Relaxed structures from a DFT study of an adlayer of atomic Si on Si-terminated TiSi(210) (axes b < c < a)

They can include metastable forms and reference structures, such as a clean host or a free molecule. Learned potentials proposed many of the starting structures, and made any amorphous part.

A slab (Si33Ti32), relaxed in rev-vdW-DF2 with the first 36 atoms held:
65
Lattice="10.9641 0 0 -4.5495 8.8918 0 0 0 25" pbc="T T F"
Si -0.157 1.901 6
Si 4.657 3.206 6
Si -2.432 6.347 6
Si 2.382 7.652 6
Ti 2.087 3.151 6.142
Ti 6.984 4.295 6.142
Ti -0.188 7.597 6.142
Ti 4.709 8.741 6.142
Ti 1.447 0.019 6.636
Ti 6.344 1.162 6.636
Ti -0.828 4.465 6.636
Ti 4.069 5.608 6.636
Si 3.774 1.107 6.778
Si 8.588 2.413 6.778
Si 1.499 5.553 6.778
Si 6.313 6.859 6.778
Si 8.401 0.67 8.426
Si 2.251 1.975 8.426
Si 6.126 5.116 8.426
Si -0.024 6.421 8.426
Ti -0.319 1.92 8.568
Ti 4.578 3.064 8.568
Ti -2.594 6.366 8.568
Ti 2.303 7.51 8.568
Ti 7.73 3.234 9.062
Ti 1.663 4.377 9.062
Ti 5.455 7.68 9.062
Ti -0.612 8.823 9.062
Si 6.182 1.181 9.204
Si -0.907 4.322 9.204
Si 3.907 5.627 9.204
Si -3.182 8.768 9.204
Si -0.155 0.744 10.852
Si 3.72 3.885 10.852
Si -2.43 5.19 10.852
Si 1.445 8.331 10.852
Ti 8.234 0.748 10.971
Ti 2.17 1.823 11.04
Ti 5.96 5.11 11.038
Ti -0.104 6.27 11.044
Ti 5.324 2.01 11.509
Ti -0.749 3.147 11.506
Ti 3.041 6.411 11.498
Ti -3.002 7.587 11.503
Si 1.512 4.342 11.634
Si 5.394 7.53 11.578
Si -0.757 8.804 11.621
Si 7.63 3.137 11.693
Si 3.783 8.341 13.076
Ti -0.302 0.59 13.383
Ti 3.576 3.949 13.366
Ti -2.485 5.096 13.366
Ti 1.28 8.395 13.396
Si 1.28 2.714 13.516
Si -0.968 7.175 13.521
Si 6.177 3.956 13.564
Ti 2.934 0.829 13.772
Ti 0.651 5.265 13.78
Ti 5.54 6.439 13.829
Ti 7.875 1.807 13.867
Si 5.206 1.881 14.191
Si -0.957 3.202 14.181
Si 2.941 6.347 14.242
Si -3.198 7.636 14.18
Si 4.191 8.452 15.322

A slab (Si33Ti32), relaxed in rev-vdW-DF2 with the first 36 atoms held:
65
Lattice="10.9641 0 0 -4.5495 8.8918 0 0 0 25" pbc="T T F"
Si -0.157 1.901 6
Si 4.657 3.206 6
Si -2.432 6.347 6
Si 2.382 7.652 6
Ti 2.087 3.151 6.142
Ti 6.984 4.295 6.142
Ti -0.188 7.597 6.142
Ti 4.709 8.741 6.142
Ti 1.447 0.019 6.636
Ti 6.344 1.162 6.636
Ti -0.828 4.465 6.636
Ti 4.069 5.608 6.636
Si 3.774 1.107 6.778
Si 8.588 2.413 6.778
Si 1.499 5.553 6.778
Si 6.313 6.859 6.778
Si 8.401 0.67 8.426
Si 2.251 1.975 8.426
Si 6.126 5.116 8.426
Si -0.024 6.421 8.426
Ti -0.319 1.92 8.568
Ti 4.578 3.064 8.568
Ti -2.594 6.366 8.568
Ti 2.303 7.51 8.568
Ti 7.73 3.234 9.062
Ti 1.663 4.377 9.062
Ti 5.455 7.68 9.062
Ti -0.612 8.823 9.062
Si 6.182 1.181 9.204
Si -0.907 4.322 9.204
Si 3.907 5.627 9.204
Si -3.182 8.768 9.204
Si -0.155 0.744 10.852
Si 3.72 3.885 10.852
Si -2.43 5.19 10.852
Si 1.445 8.331 10.852
Ti 8.222 0.686 11.036
Ti 2.172 1.823 11.042
Ti 5.954 5.143 11.036
Ti -0.099 6.262 11.032
Ti 5.321 1.996 11.526
Ti -0.739 3.149 11.51
Ti 3.053 6.45 11.514
Ti -3.027 7.588 11.506
Si 7.626 3.13 11.632
Si 1.53 4.348 11.629
Si 5.347 7.583 11.624
Si -0.765 8.797 11.619
Ti -0.218 0.633 13.358
Ti 3.599 3.923 13.361
Ti -2.492 5.075 13.352
Ti 1.26 8.315 13.358
Si 1.323 2.72 13.52
Si 6.186 3.935 13.51
Si -1 7.144 13.495
Si 3.897 8.385 13.515
Ti 2.955 0.809 13.785
Ti 7.906 1.956 13.826
Ti 0.671 5.275 13.768
Ti 5.576 6.356 13.771
Si 5.241 1.851 14.212
Si -0.895 3.213 14.197
Si 2.975 6.279 14.185
Si -3.22 7.626 14.186
Si 6.803 0.398 15.471

A slab (Si33Ti32), relaxed in rev-vdW-DF2 with the first 36 atoms held:
65
Lattice="10.9641 0 0 -4.5495 8.8918 0 0 0 25" pbc="T T F"
Si -0.157 1.901 6
Si 4.657 3.206 6
Si -2.432 6.347 6
Si 2.382 7.652 6
Ti 2.087 3.151 6.142
Ti 6.984 4.295 6.142
Ti -0.188 7.597 6.142
Ti 4.709 8.741 6.142
Ti 1.447 0.019 6.636
Ti 6.344 1.162 6.636
Ti -0.828 4.465 6.636
Ti 4.069 5.608 6.636
Si 3.774 1.107 6.778
Si 8.588 2.413 6.778
Si 1.499 5.553 6.778
Si 6.313 6.859 6.778
Si 8.401 0.67 8.426
Si 2.251 1.975 8.426
Si 6.126 5.116 8.426
Si -0.024 6.421 8.426
Ti -0.319 1.92 8.568
Ti 4.578 3.064 8.568
Ti -2.594 6.366 8.568
Ti 2.303 7.51 8.568
Ti 7.73 3.234 9.062
Ti 1.663 4.377 9.062
Ti 5.455 7.68 9.062
Ti -0.612 8.823 9.062
Si 6.182 1.181 9.204
Si -0.907 4.322 9.204
Si 3.907 5.627 9.204
Si -3.182 8.768 9.204
Si -0.155 0.744 10.852
Si 3.72 3.885 10.852
Si -2.43 5.19 10.852
Si 1.445 8.331 10.852
Ti 8.229 0.7 11.038
Ti 2.171 1.822 11.041
Ti 5.957 5.129 11.03
Ti -0.101 6.267 11.036
Ti 5.317 1.991 11.512
Ti -0.747 3.153 11.496
Ti 3.047 6.438 11.509
Ti -3.029 7.584 11.517
Si 7.623 3.13 11.639
Si 1.521 4.348 11.628
Si 5.348 7.581 11.61
Si -0.761 8.787 11.633
Ti -0.262 0.682 13.37
Ti 3.589 3.908 13.355
Ti -2.514 5.094 13.354
Ti 1.302 8.337 13.359
Si 3.867 8.342 13.447
Si 1.301 2.747 13.525
Si 6.177 3.864 13.529
Si -0.98 7.171 13.523
Ti 5.573 6.282 13.727
Ti 2.905 0.813 13.782
Ti 7.882 1.889 13.802
Ti 0.655 5.284 13.77
Si 5.225 1.802 14.193
Si -0.949 3.237 14.159
Si 2.952 6.271 14.199
Si -3.254 7.623 14.173
Si 5.514 8.201 15.397

A slab (Si36Ti32), relaxed in rev-vdW-DF2 with the first 36 atoms held:
68
Lattice="10.9641 0 0 -4.5495 8.8918 0 0 0 25" pbc="T T F"
Si -0.157 1.901 6
Si 4.657 3.206 6
Si -2.432 6.347 6
Si 2.382 7.652 6
Ti 2.087 3.151 6.142
Ti 6.984 4.295 6.142
Ti -0.188 7.597 6.142
Ti 4.709 8.741 6.142
Ti 1.447 0.019 6.636
Ti 6.344 1.162 6.636
Ti -0.828 4.465 6.636
Ti 4.069 5.608 6.636
Si 3.774 1.107 6.778
Si 8.588 2.413 6.778
Si 1.499 5.553 6.778
Si 6.313 6.859 6.778
Si 8.401 0.67 8.426
Si 2.251 1.975 8.426
Si 6.126 5.116 8.426
Si -0.024 6.421 8.426
Ti -0.319 1.92 8.568
Ti 4.578 3.064 8.568
Ti -2.594 6.366 8.568
Ti 2.303 7.51 8.568
Ti 7.73 3.234 9.062
Ti 1.663 4.377 9.062
Ti 5.455 7.68 9.062
Ti -0.612 8.823 9.062
Si 6.182 1.181 9.204
Si -0.907 4.322 9.204
Si 3.907 5.627 9.204
Si -3.182 8.768 9.204
Si -0.155 0.744 10.852
Si 3.72 3.885 10.852
Si -2.43 5.19 10.852
Si 1.445 8.331 10.852
Ti 8.238 0.668 11.042
Ti 2.168 1.832 11.037
Ti 5.963 5.114 11.042
Ti -0.107 6.277 11.037
Ti -0.733 3.147 11.502
Ti -3.008 7.593 11.502
Ti 5.326 2.011 11.55
Si 7.664 3.1 11.639
Si 1.513 4.362 11.634
Ti 3.051 6.457 11.55
Si 5.389 7.545 11.639
Si -0.762 8.808 11.634
Ti 3.59 3.874 13.301
Ti 1.315 8.32 13.301
Ti -0.178 0.638 13.36
Si 6.231 3.902 13.44
Ti -2.453 5.083 13.36
Si 3.956 8.348 13.44
Si 1.323 2.719 13.501
Si -0.953 7.164 13.501
Ti 2.994 0.855 13.854
Ti 7.926 1.878 13.864
Ti 0.719 5.301 13.854
Ti 5.651 6.324 13.864
Si -0.882 3.198 14.207
Si -3.157 7.644 14.207
Si 5.352 1.787 14.257
Si 3.077 6.233 14.258
Si 7.106 0.139 15.538
Si 4.831 4.585 15.539
Si 3.533 2.618 15.659
Si 1.259 7.065 15.661

A slab (Si36Ti32), relaxed in rev-vdW-DF2 with the first 36 atoms held:
68
Lattice="10.9641 0 0 -4.5495 8.8918 0 0 0 25" pbc="T T F"
Si -0.157 1.901 6
Si 4.657 3.206 6
Si -2.432 6.347 6
Si 2.382 7.652 6
Ti 2.087 3.151 6.142
Ti 6.984 4.295 6.142
Ti -0.188 7.597 6.142
Ti 4.709 8.741 6.142
Ti 1.447 0.019 6.636
Ti 6.344 1.162 6.636
Ti -0.828 4.465 6.636
Ti 4.069 5.608 6.636
Si 3.774 1.107 6.778
Si 8.588 2.413 6.778
Si 1.499 5.553 6.778
Si 6.313 6.859 6.778
Si 8.401 0.67 8.426
Si 2.251 1.975 8.426
Si 6.126 5.116 8.426
Si -0.024 6.421 8.426
Ti -0.319 1.92 8.568
Ti 4.578 3.064 8.568
Ti -2.594 6.366 8.568
Ti 2.303 7.51 8.568
Ti 7.73 3.234 9.062
Ti 1.663 4.377 9.062
Ti 5.455 7.68 9.062
Ti -0.612 8.823 9.062
Si 6.182 1.181 9.204
Si -0.907 4.322 9.204
Si 3.907 5.627 9.204
Si -3.182 8.768 9.204
Si -0.155 0.744 10.852
Si 3.72 3.885 10.852
Si -2.43 5.19 10.852
Si 1.445 8.331 10.852
Ti 8.238 0.67 11.046
Ti 2.178 1.823 11.007
Ti 5.953 5.156 11.023
Ti -0.121 6.29 11.04
Ti 5.327 1.991 11.516
Ti -0.73 3.143 11.493
Ti 3.044 6.451 11.533
Ti -3.022 7.602 11.513
Si 7.655 3.103 11.603
Si 1.512 4.371 11.585
Si 5.353 7.574 11.684
Si -0.761 8.809 11.663
Si 1.268 2.683 13.344
Ti 3.538 3.859 13.33
Si 6.111 3.897 13.28
Ti -0.227 0.648 13.374
Ti -2.513 5.074 13.378
Ti 1.328 8.343 13.36
Si -0.987 7.199 13.544
Si 3.91 8.39 13.562
Ti 0.656 5.288 13.735
Ti 7.854 1.972 13.829
Ti 2.951 0.859 13.877
Ti 5.601 6.298 13.886
Si 5.295 1.787 14.158
Si -0.892 3.171 14.182
Si 2.954 6.282 14.211
Si -3.215 7.684 14.187
Si 7.191 4.266 15.404
Si 1.881 4.106 15.468
Si 4.774 4.637 15.666
Si 3.618 2.611 15.938

A slab (Si36Ti32), relaxed in rev-vdW-DF2 with the first 36 atoms held:
68
Lattice="10.9641 0 0 -4.5495 8.8918 0 0 0 25" pbc="T T F"
Si -0.157 1.901 6
Si 4.657 3.206 6
Si -2.432 6.347 6
Si 2.382 7.652 6
Ti 2.087 3.151 6.142
Ti 6.984 4.295 6.142
Ti -0.188 7.597 6.142
Ti 4.709 8.741 6.142
Ti 1.447 0.019 6.636
Ti 6.344 1.162 6.636
Ti -0.828 4.465 6.636
Ti 4.069 5.608 6.636
Si 3.774 1.107 6.778
Si 8.588 2.413 6.778
Si 1.499 5.553 6.778
Si 6.313 6.859 6.778
Si 8.401 0.67 8.426
Si 2.251 1.975 8.426
Si 6.126 5.116 8.426
Si -0.024 6.421 8.426
Ti -0.319 1.92 8.568
Ti 4.578 3.064 8.568
Ti -2.594 6.366 8.568
Ti 2.303 7.51 8.568
Ti 7.73 3.234 9.062
Ti 1.663 4.377 9.062
Ti 5.455 7.68 9.062
Ti -0.612 8.823 9.062
Si 6.182 1.181 9.204
Si -0.907 4.322 9.204
Si 3.907 5.627 9.204
Si -3.182 8.768 9.204
Si -0.155 0.744 10.852
Si 3.72 3.885 10.852
Si -2.43 5.19 10.852
Si 1.445 8.331 10.852
Ti 8.237 0.682 11.045
Ti 2.147 1.848 11.025
Ti 5.957 5.129 11.034
Ti -0.072 6.255 10.973
Ti 5.333 2.018 11.5
Ti -0.737 3.14 11.504
Ti 3.049 6.436 11.535
Ti -3.041 7.613 11.499
Si 7.634 3.119 11.616
Si -0.767 8.876 11.597
Si 1.517 4.362 11.667
Si 5.354 7.565 11.664
Si -1.043 7.107 13.096
Ti 3.6 3.871 13.312
Ti -0.17 0.616 13.378
Ti -2.461 5.026 13.396
Ti 1.262 8.3 13.38
Si 1.329 2.686 13.501
Si 6.206 3.926 13.502
Si 3.914 8.369 13.537
Ti 7.894 1.909 13.767
Ti 3.014 0.771 13.9
Ti 0.595 5.321 13.87
Ti 5.599 6.335 13.859
Si 5.336 1.8 14.155
Si -0.903 3.123 14.197
Si 2.966 6.256 14.195
Si -3.138 7.589 14.263
Si -0.725 7.364 15.353
Si 2.116 4.408 15.652
Si 4.614 4.856 15.682
Si 3.729 2.663 15.884

A slab (Si38Ti32), relaxed in rev-vdW-DF2 with the first 36 atoms held:
70
Lattice="10.9641 0 0 -4.5495 8.8918 0 0 0 25" pbc="T T F"
Si -0.157 1.901 6
Si 4.657 3.206 6
Si -2.432 6.347 6
Si 2.382 7.652 6
Ti 2.087 3.151 6.142
Ti 6.984 4.295 6.142
Ti -0.188 7.597 6.142
Ti 4.709 8.741 6.142
Ti 1.447 0.019 6.636
Ti 6.344 1.162 6.636
Ti -0.828 4.465 6.636
Ti 4.069 5.608 6.636
Si 3.774 1.107 6.778
Si 8.588 2.413 6.778
Si 1.499 5.553 6.778
Si 6.313 6.859 6.778
Si 8.401 0.67 8.426
Si 2.251 1.975 8.426
Si 6.126 5.116 8.426
Si -0.024 6.421 8.426
Ti -0.319 1.92 8.568
Ti 4.578 3.064 8.568
Ti -2.594 6.366 8.568
Ti 2.303 7.51 8.568
Ti 7.73 3.234 9.062
Ti 1.663 4.377 9.062
Ti 5.455 7.68 9.062
Ti -0.612 8.823 9.062
Si 6.182 1.181 9.204
Si -0.907 4.322 9.204
Si 3.907 5.627 9.204
Si -3.182 8.768 9.204
Si -0.155 0.744 10.852
Si 3.72 3.885 10.852
Si -2.43 5.19 10.852
Si 1.445 8.331 10.852
Ti 8.24 0.659 11.046
Ti 2.169 1.83 11.029
Ti 5.962 5.133 11.023
Ti -0.113 6.276 11.04
Ti 5.332 2.008 11.542
Ti -0.726 3.142 11.5
Ti 3.046 6.453 11.534
Ti -3.01 7.6 11.495
Si 7.679 3.087 11.621
Si 1.509 4.363 11.634
Si -0.763 8.8 11.637
Si 5.386 7.545 11.651
Ti 3.552 3.867 13.326
Si 6.142 3.898 13.287
Ti 1.326 8.299 13.313
Ti -0.186 0.647 13.359
Ti -2.476 5.078 13.401
Si 3.963 8.353 13.443
Si 1.297 2.72 13.478
Si -0.959 7.171 13.511
Ti 2.934 0.85 13.836
Ti 7.863 1.889 13.879
Ti 0.718 5.295 13.865
Ti 5.672 6.302 13.893
Si 5.283 1.731 14.152
Si -0.89 3.173 14.2
Si 3.061 6.253 14.217
Si -3.166 7.685 14.18
Si 7.337 4.23 15.453
Si 4.73 4.632 15.547
Si 7.215 0.056 15.622
Si 1.271 7.063 15.685
Si 3.693 2.518 15.795
Si 6.26 2.293 16.381

A slab (Si38Ti32), relaxed in rev-vdW-DF2 with the first 36 atoms held:
70
Lattice="10.9641 0 0 -4.5495 8.8918 0 0 0 25" pbc="T T F"
Si -0.157 1.901 6
Si 4.657 3.206 6
Si -2.432 6.347 6
Si 2.382 7.652 6
Ti 2.087 3.151 6.142
Ti 6.984 4.295 6.142
Ti -0.188 7.597 6.142
Ti 4.709 8.741 6.142
Ti 1.447 0.019 6.636
Ti 6.344 1.162 6.636
Ti -0.828 4.465 6.636
Ti 4.069 5.608 6.636
Si 3.774 1.107 6.778
Si 8.588 2.413 6.778
Si 1.499 5.553 6.778
Si 6.313 6.859 6.778
Si 8.401 0.67 8.426
Si 2.251 1.975 8.426
Si 6.126 5.116 8.426
Si -0.024 6.421 8.426
Ti -0.319 1.92 8.568
Ti 4.578 3.064 8.568
Ti -2.594 6.366 8.568
Ti 2.303 7.51 8.568
Ti 7.73 3.234 9.062
Ti 1.663 4.377 9.062
Ti 5.455 7.68 9.062
Ti -0.612 8.823 9.062
Si 6.182 1.181 9.204
Si -0.907 4.322 9.204
Si 3.907 5.627 9.204
Si -3.182 8.768 9.204
Si -0.155 0.744 10.852
Si 3.72 3.885 10.852
Si -2.43 5.19 10.852
Si 1.445 8.331 10.852
Ti 8.234 0.679 11.024
Ti 5.962 5.118 11.022
Ti -0.082 6.258 11.006
Ti 2.164 1.838 11.055
Ti 5.327 2.002 11.514
Ti -0.736 3.145 11.527
Ti 3.044 6.45 11.533
Ti -3.022 7.594 11.491
Si 7.633 3.111 11.618
Si 5.373 7.555 11.605
Si -0.76 8.829 11.609
Si 1.526 4.362 11.709
Ti -0.194 0.654 13.342
Ti -2.533 5.053 13.327
Si -1.027 7.096 13.259
Ti 3.647 3.874 13.378
Ti 1.275 8.288 13.383
Si 3.947 8.355 13.393
Si 6.177 3.909 13.464
Si 1.386 2.713 13.588
Ti 7.923 1.917 13.825
Ti 5.645 6.353 13.803
Ti 3.013 0.748 13.859
Ti 0.666 5.348 13.957
Si 5.259 1.851 14.204
Si -0.87 3.2 14.173
Si 3.088 6.232 14.216
Si -3.208 7.687 14.154
Si 7.315 0.238 15.481
Si -0.389 7.906 15.511
Si -1.297 5.545 15.747
Si 7.31 5.763 15.733
Si 8.203 3.534 15.778
Si 1.773 7.118 16.075

A slab (Si38Ti32), relaxed in rev-vdW-DF2 with the first 36 atoms held:
70
Lattice="10.9641 0 0 -4.5495 8.8918 0 0 0 25" pbc="T T F"
Si -0.157 1.901 6
Si 4.657 3.206 6
Si -2.432 6.347 6
Si 2.382 7.652 6
Ti 2.087 3.151 6.142
Ti 6.984 4.295 6.142
Ti -0.188 7.597 6.142
Ti 4.709 8.741 6.142
Ti 1.447 0.019 6.636
Ti 6.344 1.162 6.636
Ti -0.828 4.465 6.636
Ti 4.069 5.608 6.636
Si 3.774 1.107 6.778
Si 8.588 2.413 6.778
Si 1.499 5.553 6.778
Si 6.313 6.859 6.778
Si 8.401 0.67 8.426
Si 2.251 1.975 8.426
Si 6.126 5.116 8.426
Si -0.024 6.421 8.426
Ti -0.319 1.92 8.568
Ti 4.578 3.064 8.568
Ti -2.594 6.366 8.568
Ti 2.303 7.51 8.568
Ti 7.73 3.234 9.062
Ti 1.663 4.377 9.062
Ti 5.455 7.68 9.062
Ti -0.612 8.823 9.062
Si 6.182 1.181 9.204
Si -0.907 4.322 9.204
Si 3.907 5.627 9.204
Si -3.182 8.768 9.204
Si -0.155 0.744 10.852
Si 3.72 3.885 10.852
Si -2.43 5.19 10.852
Si 1.445 8.331 10.852
Ti 8.233 0.664 11.04
Ti 2.172 1.832 11.024
Ti 5.958 5.11 11.041
Ti -0.102 6.278 11.024
Ti 5.327 1.999 11.544
Ti -0.743 3.156 11.515
Ti 3.052 6.445 11.544
Ti -3.018 7.602 11.515
Si 7.643 3.1 11.62
Si 1.512 4.385 11.634
Si 5.368 7.546 11.62
Si -0.763 8.831 11.634
Si 1.243 2.647 13.317
Ti 3.558 3.842 13.342
Si -1.033 7.093 13.316
Ti 1.283 8.287 13.342
Ti -0.21 0.591 13.365
Ti -2.485 5.037 13.365
Si 6.203 3.916 13.452
Si 3.928 8.362 13.452
Ti 7.88 1.897 13.83
Ti 5.605 6.342 13.83
Ti 2.95 0.838 13.881
Ti 0.674 5.285 13.88
Si 5.319 1.779 14.173
Si -0.922 3.165 14.223
Si 3.043 6.226 14.173
Si -3.197 7.611 14.223
Si 1.904 3.727 15.439
Si -0.371 8.167 15.439
Si 7.108 0.295 15.552
Si 4.83 4.742 15.553
Si 3.893 2.607 16.047
Si 1.62 7.053 16.048

A slab (Si38Ti32), relaxed in rev-vdW-DF2 with the first 36 atoms held:
70
Lattice="10.9641 0 0 -4.5495 8.8918 0 0 0 25" pbc="T T F"
Si -0.157 1.901 6
Si 4.657 3.206 6
Si -2.432 6.347 6
Si 2.382 7.652 6
Ti 2.087 3.151 6.142
Ti 6.984 4.295 6.142
Ti -0.188 7.597 6.142
Ti 4.709 8.741 6.142
Ti 1.447 0.019 6.636
Ti 6.344 1.162 6.636
Ti -0.828 4.465 6.636
Ti 4.069 5.608 6.636
Si 3.774 1.107 6.778
Si 8.588 2.413 6.778
Si 1.499 5.553 6.778
Si 6.313 6.859 6.778
Si 8.401 0.67 8.426
Si 2.251 1.975 8.426
Si 6.126 5.116 8.426
Si -0.024 6.421 8.426
Ti -0.319 1.92 8.568
Ti 4.578 3.064 8.568
Ti -2.594 6.366 8.568
Ti 2.303 7.51 8.568
Ti 7.73 3.234 9.062
Ti 1.663 4.377 9.062
Ti 5.455 7.68 9.062
Ti -0.612 8.823 9.062
Si 6.182 1.181 9.204
Si -0.907 4.322 9.204
Si 3.907 5.627 9.204
Si -3.182 8.768 9.204
Si -0.155 0.744 10.852
Si 3.72 3.885 10.852
Si -2.43 5.19 10.852
Si 1.445 8.331 10.852
Ti 8.242 0.659 11.039
Ti 2.194 1.82 10.978
Ti 5.96 5.126 11.04
Ti -0.13 6.296 11.045
Ti 5.333 1.998 11.543
Ti -0.726 3.151 11.504
Ti -3.018 7.596 11.504
Si 7.673 3.086 11.634
Si 1.511 4.414 11.599
Ti 3.049 6.47 11.562
Si 5.38 7.543 11.651
Si -0.771 8.806 11.656
Si 1.259 2.629 13.171
Si 6.133 3.888 13.32
Ti 1.307 8.345 13.286
Ti -0.202 0.592 13.373
Ti 3.518 3.854 13.36
Ti -2.467 5.07 13.401
Si -0.949 7.176 13.545
Si 3.93 8.37 13.455
Ti 2.929 0.874 13.882
Ti 7.852 1.913 13.908
Ti 0.733 5.274 13.859
Ti 5.639 6.308 13.883
Si 5.284 1.765 14.166
Si -0.855 3.14 14.225
Si -3.165 7.659 14.202
Si 3.05 6.287 14.27
Si 1.626 3.438 15.375
Si 7.23 4.348 15.45
Si 7.04 0.152 15.552
Si 4.836 4.573 15.616
Si 1.194 7.093 15.656
Si 3.731 2.512 15.975

A slab (Si40Ti32), relaxed in rev-vdW-DF2 with the first 36 atoms held:
72
Lattice="10.9641 0 0 -4.5495 8.8918 0 0 0 25" pbc="T T F"
Si -0.157 1.901 6
Si 4.657 3.206 6
Si -2.432 6.347 6
Si 2.382 7.652 6
Ti 2.087 3.151 6.142
Ti 6.984 4.295 6.142
Ti -0.188 7.597 6.142
Ti 4.709 8.741 6.142
Ti 1.447 0.019 6.636
Ti 6.344 1.162 6.636
Ti -0.828 4.465 6.636
Ti 4.069 5.608 6.636
Si 3.774 1.107 6.778
Si 8.588 2.413 6.778
Si 1.499 5.553 6.778
Si 6.313 6.859 6.778
Si 8.401 0.67 8.426
Si 2.251 1.975 8.426
Si 6.126 5.116 8.426
Si -0.024 6.421 8.426
Ti -0.319 1.92 8.568
Ti 4.578 3.064 8.568
Ti -2.594 6.366 8.568
Ti 2.303 7.51 8.568
Ti 7.73 3.234 9.062
Ti 1.663 4.377 9.062
Ti 5.455 7.68 9.062
Ti -0.612 8.823 9.062
Si 6.182 1.181 9.204
Si -0.907 4.322 9.204
Si 3.907 5.627 9.204
Si -3.182 8.768 9.204
Si -0.155 0.744 10.852
Si 3.72 3.885 10.852
Si -2.43 5.19 10.852
Si 1.445 8.331 10.852
Ti 8.237 0.686 11.019
Ti 2.165 1.82 11.029
Ti 5.962 5.132 11.019
Ti -0.11 6.266 11.029
Ti 5.324 1.998 11.542
Ti -0.728 3.151 11.487
Ti 3.049 6.444 11.542
Ti -3.003 7.596 11.487
Si 7.669 3.093 11.628
Si 1.51 4.35 11.632
Si 5.394 7.538 11.628
Si -0.765 8.796 11.632
Ti 3.552 3.815 13.34
Si 6.13 3.908 13.286
Ti 1.278 8.261 13.34
Si 3.855 8.354 13.286
Ti -0.23 0.608 13.422
Ti -2.504 5.054 13.422
Si 1.281 2.699 13.468
Si -0.994 7.145 13.467
Ti 2.924 0.812 13.845
Ti 0.649 5.258 13.846
Ti 7.864 1.901 13.878
Ti 5.59 6.346 13.878
Si 5.267 1.724 14.135
Si 2.993 6.17 14.135
Si -0.901 3.19 14.167
Si -3.175 7.636 14.167
Si 7.267 4.266 15.519
Si 4.992 8.711 15.519
Si 7.04 0.079 15.556
Si 4.765 4.526 15.556
Si 3.746 2.395 15.868
Si 1.472 6.842 15.868
Si 6.277 2.249 16.373
Si 4.002 6.695 16.375

A slab (Si40Ti32), relaxed in rev-vdW-DF2 with the first 36 atoms held:
72
Lattice="10.9641 0 0 -4.5495 8.8918 0 0 0 25" pbc="T T F"
Si -0.157 1.901 6
Si 4.657 3.206 6
Si -2.432 6.347 6
Si 2.382 7.652 6
Ti 2.087 3.151 6.142
Ti 6.984 4.295 6.142
Ti -0.188 7.597 6.142
Ti 4.709 8.741 6.142
Ti 1.447 0.019 6.636
Ti 6.344 1.162 6.636
Ti -0.828 4.465 6.636
Ti 4.069 5.608 6.636
Si 3.774 1.107 6.778
Si 8.588 2.413 6.778
Si 1.499 5.553 6.778
Si 6.313 6.859 6.778
Si 8.401 0.67 8.426
Si 2.251 1.975 8.426
Si 6.126 5.116 8.426
Si -0.024 6.421 8.426
Ti -0.319 1.92 8.568
Ti 4.578 3.064 8.568
Ti -2.594 6.366 8.568
Ti 2.303 7.51 8.568
Ti 7.73 3.234 9.062
Ti 1.663 4.377 9.062
Ti 5.455 7.68 9.062
Ti -0.612 8.823 9.062
Si 6.182 1.181 9.204
Si -0.907 4.322 9.204
Si 3.907 5.627 9.204
Si -3.182 8.768 9.204
Si -0.155 0.744 10.852
Si 3.72 3.885 10.852
Si -2.43 5.19 10.852
Si 1.445 8.331 10.852
Ti 8.234 0.676 11.042
Ti 2.149 1.842 11.033
Ti 5.96 5.136 11.019
Ti -0.093 6.271 10.992
Ti 5.325 2.015 11.523
Ti -0.742 3.145 11.503
Ti 3.055 6.436 11.528
Ti -2.993 7.608 11.495
Si 7.661 3.096 11.627
Si 1.498 4.363 11.639
Si -0.762 8.843 11.6
Si 5.398 7.535 11.661
Si -1.017 7.082 13.235
Ti 3.533 3.877 13.321
Si 6.104 3.95 13.284
Si 3.862 8.345 13.338
Ti -0.217 0.626 13.409
Ti -2.52 5.035 13.431
Ti 1.275 8.292 13.363
Si 1.273 2.732 13.492
Ti 2.916 0.83 13.821
Ti 7.832 1.891 13.861
Ti 0.663 5.288 13.869
Ti 5.596 6.361 13.973
Si 5.234 1.809 14.106
Si 2.989 6.226 14.144
Si -0.907 3.206 14.197
Si -3.143 7.63 14.186
Si -0.537 8.12 15.395
Si 9.49 0.043 15.488
Si 7.241 4.248 15.493
Si 4.57 4.715 15.576
Si 7.134 0.104 15.738
Si 3.683 2.507 15.853
Si 1.424 6.94 16
Si 6.192 2.255 16.32
